Relaxed structures from a DFT study of Ti on Ga's site at the threading screw (c-type) dislocation in GaN (P63mc)

They can include metastable forms and reference structures, such as a clean host or a free molecule. Learned potentials proposed many of the starting structures, and made any amorphous part.

The defect in the dipole's cell (Ga335N336Ti, charge -1), relaxed in r2SCAN:
672
Lattice="17.5781 -19.2567 2.5678 20.6375 19.2567 -2.5087 0 0 10.3674" pbc="T T T"
N 15.379 13.302 -1.42
N 16.965 10.533 -1.348
N 23.314 10.563 -1.291
N 24.898 13.332 -1.286
N 20.142 10.548 -1.242
N 18.554 13.306 -1.207
N 21.727 13.322 -1.166
N 20.124 16.082 -0.973
N 23.298 16.094 -1
Ga 13.748 8.701 -0.924
Ga 26.517 8.733 -0.854
Ga 15.344 11.457 -0.818
Ga 15.34 5.951 -0.656
Ga 16.938 8.704 -0.686
Ga 24.924 11.48 -0.718
Ga 24.914 5.987 -0.629
Ga 20.133 8.716 -0.59
Ga 23.327 8.728 -0.645
Ga 18.537 11.456 -0.628
Ga 21.731 11.47 -0.594
Ga 16.937 14.206 -0.604
Ga 18.536 5.964 -0.499
Ga 21.726 5.978 -0.488
Ga 20.13 14.213 -0.477
Ga 23.323 14.224 -0.512
N 4.26 3.243 -0.26
Ga 16.946 3.214 -0.318
Ga 20.132 3.225 -0.259
Ga 23.307 3.24 -0.309
Ga 18.52 16.961 -0.282
Ga 21.707 16.967 -0.243
Ga 12.197 0.462 0.024
Ga 15.382 0.467 0
Ga 18.564 0.47 0.017
Ga 21.734 0.482 0.032
Ga 24.88 0.514 0.016
N 32.88 3.283 -0.015
N 7.5 3.232 0.055
N 9.265 0.39 0.235
Ga 2.642 2.289 0.218
Ga 17.005 -2.285 0.331
Ga 5.833 2.287 0.347
Ga 34.468 2.28 0.337
Ga 23.379 -2.264 0.39
N 28.24 -3.171 0.468
Ga 13.825 -2.284 0.489
N 9.053 5.951 0.498
N 31.193 5.977 0.52
Ga 26.558 -2.235 0.61
Ga 31.133 2.553 0.635
N 10.618 8.704 0.689
Ga 24.977 -5.016 0.78
N 8.95 -3.145 0.783
N 10.739 3.215 0.807
Ga 32.883 5.066 0.84
N 29.648 8.751 0.772
N 7.432 -5.924 0.932
Ga 12.244 -5.024 0.918
Ga 10.635 -2.244 0.944
Ga 9.052 2.385 0.871
Ga 7.395 5.033 0.868
N 29.247 3.416 0.984
N 12.219 5.945 0.97
N 27.984 6.07 0.995
N 13.79 8.696 1.032
Ga 26.567 -7.783 1.073
N 31.366 -3.154 1.093
Ga 8.985 7.78 1.144
N 26.452 8.775 1.101
N 15.389 11.438 1.135
Ga 10.65 -7.773 1.158
Ga 28.151 -4.996 1.17
N 24.888 11.514 1.236
N 5.818 -3.163 1.317
N 15.366 5.92 1.3
N 24.874 5.971 1.325
N 16.96 8.685 1.268
N 23.301 8.729 1.308
N 18.554 11.456 1.324
N 16.985 14.209 1.347
Ga 29.739 -7.786 1.43
Ga 9.065 -4.985 1.373
N 13.795 3.137 1.441
N 26.372 3.188 1.418
Ga 10.581 5.025 1.388
N 20.132 8.705 1.363
N 21.723 11.482 1.359
N 23.309 14.259 1.442
Ga 7.478 -7.77 1.518
N 34.531 -3.178 1.474
Ga 29.733 -2.172 1.503
Ga 29.615 5.162 1.462
N 18.542 5.933 1.456
N 21.714 5.951 1.466
Ga 12.161 7.788 1.531
N 20.143 14.235 1.476
Ga 31.325 -5.023 1.643
N 16.961 3.166 1.639
N 23.282 3.189 1.648
Ga 28.08 7.87 1.598
Ga 13.755 10.537 1.632
N 7.166 -0.373 1.662
N 28.219 0.398 1.734
N 20.13 3.181 1.696
Ga 26.51 10.593 1.741
N 18.563 16.995 1.671
N 21.723 17.004 1.71
Ga 5.878 -5.03 1.791
N 1.031 -0.409 1.831
N 4.17 -0.39 1.798
N 32.864 -0.362 1.763
Ga 15.343 7.783 1.837
Ga 15.369 13.258 1.811
Ga 7.4 -2.253 1.891
N 36.074 -0.41 1.869
Ga 13.747 5.028 1.869
Ga 26.504 5.07 1.873
Ga 24.918 7.823 1.882
Ga 16.948 10.527 1.882
Ga 23.329 10.566 1.94
Ga 24.926 13.329 1.943
N 29.527 -0.24 2.049
N 12.249 0.29 1.98
N 15.409 0.395 1.955
N 18.581 0.418 1.973
N 21.762 0.425 1.99
N 24.956 0.418 1.98
Ga 28.015 2.345 1.964
Ga 18.539 7.791 2.002
Ga 21.731 7.807 2.018
Ga 20.14 10.544 1.987
Ga 18.55 13.279 2.02
Ga 32.904 -2.283 2.072
Ga 12.226 2.219 2.056
Ga 16.943 5.042 2.104
Ga 23.321 5.064 2.117
Ga 21.735 13.304 2.063
N 18.629 -16.018 2.233
Ga 4.252 -2.278 2.183
N 2.631 2.353 2.173
Ga 20.135 5.052 2.179
Ga 23.326 16.061 2.228
N 15.429 -16.023 2.276
N 17.014 -2.336 2.286
N 20.204 -2.327 2.27
N 23.405 -2.325 2.349
Ga 8.807 0.343 2.307
Ga 15.374 2.288 2.324
Ga 24.881 2.319 2.332
N 5.812 2.38 2.296
N 34.471 2.358 2.294
Ga 20.135 16.043 2.256
N 13.837 -2.36 2.44
Ga 18.55 2.3 2.41
Ga 21.724 2.309 2.42
N 17.009 -13.283 2.492
N 20.219 -13.281 2.502
N 18.613 -5.069 2.49
N 21.81 -5.064 2.536
Ga 31.352 0.611 2.543
N 13.805 -13.256 2.642
N 18.612 -10.545 2.603
N 17.013 -7.808 2.633
N 20.213 -7.805 2.617
N 15.419 -5.078 2.591
N 26.639 -2.341 2.589
Ga 2.604 0.463 2.575
Ga 5.72 0.474 2.58
Ga 34.482 0.457 2.61
Ga 37.658 0.455 2.634
N 31.239 2.5 2.612
N 23.429 -13.287 2.685
N 15.41 -10.54 2.685
N 21.818 -10.544 2.68
N 25.007 -5.051 2.736
Ga 17.001 -0.454 2.709
Ga 20.176 -0.446 2.715
Ga 23.362 -0.435 2.746
Ga 17.03 -16.972 2.775
N 13.813 -7.812 2.804
N 23.413 -7.801 2.752
Ga 13.843 -0.459 2.759
Ga 26.566 -0.427 2.757
N 8.967 2.27 2.827
N 7.424 5.06 2.821
N 32.855 5.129 2.793
N 25.017 -10.551 2.911
N 12.197 -10.53 2.927
N 12.234 -5.087 2.87
N 10.681 -2.42 2.904
Ga 18.61 -14.22 3.046
N 26.601 -7.8 3.028
Ga 18.614 -3.201 2.985
Ga 21.8 -3.191 3.021
Ga 4.208 3.213 2.966
Ga 15.417 -14.224 3.105
Ga 21.796 -14.219 3.139
N 10.611 -7.763 3.115
N 28.201 -5.063 3.127
Ga 15.443 -3.21 3.074
Ga 10.716 -0.534 3.11
N 9.031 7.766 3.102
Ga 17.017 -11.47 3.232
Ga 20.203 -11.465 3.234
Ga 17.028 -5.96 3.209
Ga 20.208 -5.952 3.185
Ga 24.999 -3.167 3.188
Ga 32.913 3.238 3.16
Ga 15.433 -8.715 3.347
Ga 18.614 -8.712 3.257
Ga 21.797 -8.706 3.321
Ga 23.39 -5.942 3.309
N 9.013 -4.987 3.334
Ga 7.38 3.18 3.267
Ga 13.834 -11.455 3.392
Ga 23.385 -11.467 3.397
N 29.784 -7.8 3.387
Ga 13.854 -5.974 3.392
Ga 12.303 -3.239 3.372
N 10.627 4.97 3.35
N 29.625 5.12 3.405
Ga 24.975 -8.711 3.532
N 7.431 -7.743 3.476
N 29.924 -2.458 3.452
N 12.203 7.75 3.489
Ga 12.238 -8.702 3.584
Ga 26.558 -5.95 3.594
N 31.415 -5.086 3.594
N 28.056 7.831 3.555
N 13.79 10.522 3.588
Ga 10.644 -11.458 3.708
Ga 10.657 -5.93 3.739
N 5.847 -4.975 3.749
Ga 28.193 -3.226 3.681
Ga 8.979 5.926 3.723
N 26.483 10.581 3.696
N 13.794 4.984 3.827
N 26.461 5.058 3.833
Ga 31.308 5.973 3.755
N 15.375 7.76 3.792
N 24.892 7.811 3.837
N 16.969 10.526 3.835
N 15.385 13.286 3.763
Ga 9.064 -8.682 3.926
Ga 28.15 -8.712 3.858
N 7.434 -2.169 3.85
N 27.942 2.276 3.9
Ga 29.609 3.27 3.923
Ga 10.572 8.699 3.916
N 20.147 10.541 3.94
N 23.315 10.564 3.893
N 24.898 13.335 3.899
Ga 29.751 -5.964 4.009
Ga 9.082 -3.163 3.987
N 33.01 -2.287 4.016
N 12.241 2.176 4.001
Ga 10.564 3.138 4
N 18.552 7.776 3.955
N 21.725 7.792 3.971
Ga 29.704 8.73 4
N 18.569 13.286 3.972
N 21.731 13.319 4.017
N 4.261 -2.23 4.138
Ga 29.742 -0.654 4.085
N 16.963 5.01 4.059
N 20.135 5.026 4.133
N 23.302 5.042 4.071
Ga 7.479 -5.923 4.16
Ga 12.152 5.931 4.197
Ga 28.094 6.01 4.244
N 20.136 16.074 4.21
N 23.302 16.093 4.184
Ga 31.398 -3.294 4.342
N 15.379 2.246 4.278
N 24.861 2.287 4.284
Ga 13.748 8.697 4.26
Ga 26.513 8.746 4.335
N 18.551 2.264 4.364
N 21.716 2.275 4.374
Ga 15.347 11.446 4.367
Ga 5.899 -3.173 4.542
N 31.367 0.407 4.54
N 2.658 0.504 4.527
N 5.857 0.537 4.512
Ga 15.341 5.949 4.528
Ga 16.94 8.699 4.499
Ga 23.326 8.73 4.539
Ga 24.923 11.484 4.467
N 34.537 0.499 4.558
N 37.695 0.496 4.587
Ga 26.488 3.269 4.647
Ga 24.918 5.993 4.55
Ga 20.136 8.711 4.594
Ga 18.544 11.444 4.556
Ga 21.733 11.468 4.589
Ga 16.956 14.172 4.58
N 17.024 -16.914 4.731
Ga 34.543 -3.244 4.691
N 13.776 -0.508 4.715
N 16.974 -0.491 4.663
N 20.152 -0.483 4.669
N 23.306 -0.48 4.698
N 26.393 -0.486 4.712
Ga 13.739 3.2 4.664
Ga 18.537 5.962 4.685
Ga 21.729 5.977 4.696
Ga 20.134 14.207 4.707
Ga 23.324 14.224 4.672
N 18.597 -3.226 4.94
Ga 7.51 -0.403 4.902
Ga 27.997 0.528 4.936
N 4.261 3.244 4.923
Ga 16.947 3.213 4.867
Ga 20.135 3.225 4.926
Ga 23.311 3.246 4.879
Ga 18.532 16.95 4.9
Ga 21.712 16.965 4.94
N 18.611 -14.171 5.001
N 15.392 -3.231 5.03
N 21.8 -3.223 4.977
Ga 32.961 -0.535 4.963
Ga 4.264 -0.448 5.032
N 15.412 -14.169 5.062
N 21.806 -14.165 5.092
N 20.211 -5.963 5.139
N 25.008 -3.22 5.149
Ga 1.067 -0.459 5.061
Ga 36.102 -0.469 5.102
N 10.466 -0.404 5.09
N 32.883 3.252 5.097
N 17.01 -11.436 5.186
N 20.211 -11.436 5.188
N 18.611 -8.7 5.21
N 17.006 -5.964 5.163
Ga 12.198 0.462 5.208
Ga 15.382 0.468 5.184
Ga 18.564 0.47 5.201
Ga 21.732 0.483 5.216
Ga 24.876 0.513 5.199
N 7.501 3.232 5.238
N 13.811 -11.424 5.348
N 15.408 -8.697 5.301
N 21.815 -8.704 5.275
N 13.797 -5.959 5.349
N 23.416 -5.965 5.266
N 12.168 -3.204 5.335
N 23.411 -11.449 5.351
N 9.266 0.391 5.418
Ga 2.644 2.29 5.401
Ga 15.433 -16.055 5.501
Ga 18.611 -16.048 5.461
N 12.201 -8.691 5.541
N 25.013 -8.721 5.488
Ga 17.006 -2.283 5.515
Ga 20.192 -2.278 5.498
Ga 5.834 2.287 5.531
Ga 34.491 2.273 5.523
N 26.611 -5.967 5.552
N 28.226 -3.196 5.638
Ga 23.378 -2.263 5.574
Ga 17.015 -13.3 5.719
Ga 20.197 -13.295 5.731
N 10.608 -11.44 5.668
N 10.592 -5.929 5.699
Ga 18.611 -5.034 5.72
Ga 13.825 -2.282 5.673
Ga 31.372 2.186 5.661
N 9.053 5.949 5.682
N 31.242 5.966 5.711
Ga 18.609 -10.543 5.833
N 28.196 -8.731 5.816
Ga 20.205 -7.787 5.847
Ga 15.427 -5.037 5.822
Ga 21.796 -5.028 5.765
Ga 26.555 -2.235 5.793
Ga 13.842 -13.288 5.878
Ga 23.378 -13.302 5.912
Ga 15.429 -10.541 5.917
Ga 21.794 -10.542 5.909
N 9.02 -8.687 5.883
Ga 17.02 -7.789 5.865
N 29.671 3.174 5.894
N 10.618 8.7 5.872
Ga 13.835 -7.788 6.035
Ga 23.389 -7.786 5.981
N 29.79 -5.962 5.966
Ga 24.976 -5.018 5.963
N 8.95 -3.143 5.967
N 10.74 3.215 5.991
Ga 32.885 5.008 6.032
N 29.662 8.73 5.957
Ga 24.978 -10.555 6.139
N 7.432 -5.919 6.116
Ga 12.245 -5.021 6.102
Ga 10.636 -2.243 6.128
Ga 9.052 2.385 6.055
Ga 7.395 5.032 6.052
Ga 12.242 -10.536 6.154
N 12.22 5.943 6.154
N 28.078 5.957 6.19
N 13.791 8.692 6.216
Ga 10.652 -7.765 6.343
Ga 26.564 -7.789 6.255
N 31.39 -3.184 6.274
Ga 8.985 7.778 6.328
N 26.488 8.732 6.289
N 15.392 11.43 6.32
Ga 28.141 -5.019 6.352
N 24.901 11.497 6.421
N 5.819 -3.162 6.501
N 15.369 5.918 6.485
N 24.907 5.952 6.506
N 16.963 8.681 6.453
N 20.14 8.698 6.548
N 23.315 8.719 6.493
N 18.561 11.445 6.509
N 21.729 11.476 6.543
N 16.997 14.183 6.532
Ga 29.739 -7.793 6.614
Ga 9.065 -4.982 6.558
N 34.572 -3.233 6.643
N 13.798 3.136 6.625
N 26.526 3.171 6.599
Ga 10.582 5.024 6.573
Ga 29.73 4.98 6.573
N 18.549 5.93 6.64
N 23.315 14.253 6.626
Ga 7.479 -7.764 6.703
Ga 29.7 -2.274 6.664
N 21.729 5.944 6.65
Ga 12.162 7.786 6.715
N 20.147 14.229 6.661
Ga 31.331 -5.044 6.834
N 7.168 -0.371 6.846
N 16.967 3.165 6.824
N 23.333 3.184 6.833
Ga 28.12 7.799 6.778
Ga 13.755 10.534 6.816
N 33.036 -0.516 6.899
N 28.17 0.36 6.901
N 20.149 3.179 6.881
Ga 26.525 10.566 6.923
N 18.563 16.985 6.855
N 21.725 17.001 6.894
Ga 5.879 -5.028 6.975
N 1.044 -0.411 7.015
N 4.175 -0.39 6.981
Ga 15.345 7.781 7.021
Ga 15.371 13.252 6.994
Ga 7.401 -2.252 7.075
N 36.11 -0.421 7.058
N 15.411 0.395 7.139
Ga 28.197 2.307 7.12
Ga 13.749 5.027 7.053
Ga 26.538 5.052 7.069
Ga 24.933 7.808 7.066
Ga 16.951 10.523 7.066
Ga 23.336 10.558 7.123
Ga 24.932 13.319 7.126
N 29.444 -0.301 7.184
N 12.25 0.289 7.164
N 18.583 0.418 7.156
N 21.766 0.426 7.172
N 24.96 0.414 7.16
Ga 12.228 2.218 7.241
Ga 18.543 7.788 7.186
Ga 21.74 7.801 7.203
Ga 20.146 10.538 7.172
Ga 18.557 13.268 7.206
Ga 21.739 13.3 7.247
Ga 32.965 -2.371 7.274
Ga 16.947 5.041 7.288
Ga 23.34 5.059 7.303
N 18.632 -16.017 7.415
Ga 4.254 -2.278 7.367
N 2.638 2.353 7.357
Ga 20.143 5.051 7.364
Ga 20.137 16.04 7.438
Ga 23.327 16.058 7.412
N 15.435 -16.018 7.454
N 17.014 -2.336 7.47
N 20.203 -2.325 7.454
N 23.403 -2.322 7.533
Ga 8.809 0.344 7.491
N 31.604 2.075 7.54
Ga 15.378 2.288 7.508
Ga 24.953 2.315 7.505
N 34.514 2.345 7.478
N 5.814 2.381 7.48
N 13.836 -2.361 7.624
Ti 31.351 0.302 7.581
Ga 18.56 2.3 7.593
Ga 21.751 2.309 7.602
N 17.012 -13.283 7.675
N 20.22 -13.281 7.685
N 18.612 -5.07 7.674
N 21.808 -5.063 7.72
N 13.803 -13.282 7.835
N 18.612 -10.545 7.787
N 17.012 -7.81 7.818
N 20.212 -7.806 7.801
N 15.418 -5.079 7.775
N 26.63 -2.346 7.771
Ga 34.504 0.44 7.793
Ga 2.611 0.464 7.759
Ga 5.723 0.475 7.764
Ga 37.674 0.454 7.817
N 23.429 -13.289 7.869
N 15.407 -10.548 7.871
N 21.817 -10.545 7.863
N 23.411 -7.803 7.936
N 25.002 -5.056 7.918
Ga 13.844 -0.46 7.943
Ga 17.003 -0.453 7.893
Ga 20.179 -0.444 7.899
Ga 23.364 -0.43 7.931
Ga 17.035 -16.971 7.959
N 13.813 -7.814 7.989
Ga 26.557 -0.429 7.952
N 8.969 2.271 8.011
N 32.832 5.05 7.987
N 7.425 5.061 8.005
N 25.015 -10.555 8.094
N 12.2 -10.536 8.111
N 12.234 -5.09 8.054
N 10.681 -2.421 8.088
Ga 18.613 -14.219 8.231
N 26.595 -7.812 8.211
Ga 18.614 -3.201 8.169
Ga 21.798 -3.19 8.205
Ga 4.211 3.215 8.15
Ga 15.426 -14.226 8.295
Ga 21.796 -14.219 8.323
N 10.611 -7.77 8.3
N 28.181 -5.096 8.308
Ga 15.443 -3.211 8.258
Ga 10.717 -0.536 8.295
N 9.031 7.767 8.286
Ga 17.018 -11.471 8.417
Ga 20.203 -11.465 8.418
Ga 18.614 -8.712 8.441
Ga 17.027 -5.961 8.393
Ga 20.207 -5.952 8.369
Ga 24.992 -3.17 8.371
Ga 32.884 3.153 8.389
Ga 15.431 -8.721 8.531
Ga 21.796 -8.707 8.504
Ga 23.386 -5.944 8.493
N 9.013 -4.99 8.518
Ga 7.381 3.181 8.451
N 10.627 4.971 8.534
N 29.593 4.975 8.544
Ga 13.829 -11.471 8.576
Ga 23.383 -11.469 8.581
N 29.783 -7.808 8.57
Ga 13.853 -5.976 8.577
Ga 12.303 -3.241 8.556
N 29.879 -2.565 8.582
Ga 24.97 -8.717 8.717
N 7.436 -7.753 8.66
N 12.203 7.752 8.673
N 28.061 7.8 8.73
Ga 12.239 -8.709 8.77
Ga 26.544 -5.967 8.782
N 31.415 -5.106 8.782
N 13.789 10.528 8.773
Ga 10.654 -11.478 8.904
Ga 10.657 -5.935 8.923
N 5.849 -4.979 8.933
Ga 28.157 -3.267 8.873
Ga 8.979 5.927 8.906
Ga 31.251 5.903 8.922
N 26.486 10.571 8.877
Ga 28.148 -8.716 9.042
N 7.434 -2.17 9.034
N 13.793 4.985 9.011
N 26.449 5.035 9.023
N 15.374 7.763 8.976
N 24.892 7.804 9.02
Ga 9.066 -8.698 9.11
N 27.915 2.22 9.077
N 18.55 7.779 9.139
Ga 10.572 8.701 9.1
Ga 29.746 -5.972 9.192
Ga 9.082 -3.166 9.171
N 33.031 -2.359 9.219
Ga 29.682 -0.768 9.216
N 12.24 2.176 9.185
Ga 10.564 3.138 9.183
N 16.962 5.011 9.242
N 21.723 7.794 9.155
Ga 29.699 8.714 9.182
Ga 7.48 -5.931 9.343
N 4.262 -2.232 9.322
N 20.133 5.027 9.316
N 23.297 5.039 9.255
N 31.366 0.063 9.401
Ga 29.552 3.176 9.418
Ga 12.152 5.933 9.381
Ga 28.097 5.969 9.411
Ga 31.383 -3.302 9.518
N 15.378 2.246 9.461
N 18.549 2.264 9.547
N 24.844 2.274 9.45
N 21.711 2.273 9.553
Ga 5.899 -3.176 9.726
N 2.655 0.503 9.711
N 5.855 0.537 9.696
N 16.973 -0.491 9.847
N 34.504 0.483 9.756
N 37.686 0.492 9.773
Ga 13.739 3.2 9.848
Ga 26.472 3.244 9.833
N 17.042 -16.916 9.914
Ga 34.554 -3.272 9.885
N 13.775 -0.509 9.899
N 20.153 -0.484 9.853
N 23.309 -0.481 9.883
N 26.404 -0.486 9.913
N 18.597 -3.227 10.124
Ga 7.508 -0.404 10.085
Ga 28.033 0.503 10.141
N 15.412 -14.175 10.25
N 18.611 -14.17 10.185
N 15.391 -3.233 10.214
N 21.8 -3.224 10.161
Ga 1.062 -0.46 10.244
Ga 32.924 -0.548 10.151
Ga 4.262 -0.449 10.216
N 21.807 -14.164 10.276
N 17.004 -5.967 10.347
N 20.21 -5.964 10.323
N 25.009 -3.221 10.332
Ga 36.088 -0.473 10.277
N 10.466 -0.405 10.274
N 17.008 -11.438 10.371
N 20.211 -11.435 10.371
N 18.61 -8.701 10.394
N 23.416 -5.964 10.45
N 13.8 -11.448 10.529
N 23.412 -11.448 10.535
N 15.404 -8.706 10.485
N 21.815 -8.703 10.459
N 13.795 -5.965 10.533
N 12.168 -3.206 10.519
Ga 18.619 -16.047 10.645
Ga 15.447 -16.062 10.686
N 12.196 -8.708 10.726
N 25.014 -8.718 10.673
N 26.615 -5.96 10.741
Ga 20.192 -2.279 10.682
Ga 17.012 -13.301 10.905
Ga 20.197 -13.294 10.915
N 10.599 -11.484 10.861
N 10.592 -5.935 10.883
Ga 18.609 -5.035 10.903
Ga 21.796 -5.029 10.949
Ga 18.607 -10.544 11.017
N 28.197 -8.728 11
Ga 17.017 -7.793 11.048
Ga 20.204 -7.787 11.031
Ga 15.425 -5.04 11.005
Ga 13.817 -13.318 11.054
Ga 23.379 -13.3 11.096
Ga 15.419 -10.553 11.098
Ga 21.793 -10.542 11.093
N 9.02 -8.7 11.066
N 29.789 -5.954 11.15
Ga 13.83 -7.797 11.218
Ga 23.389 -7.785 11.165
Ga 12.231 -10.559 11.338
Ga 24.978 -10.553 11.323
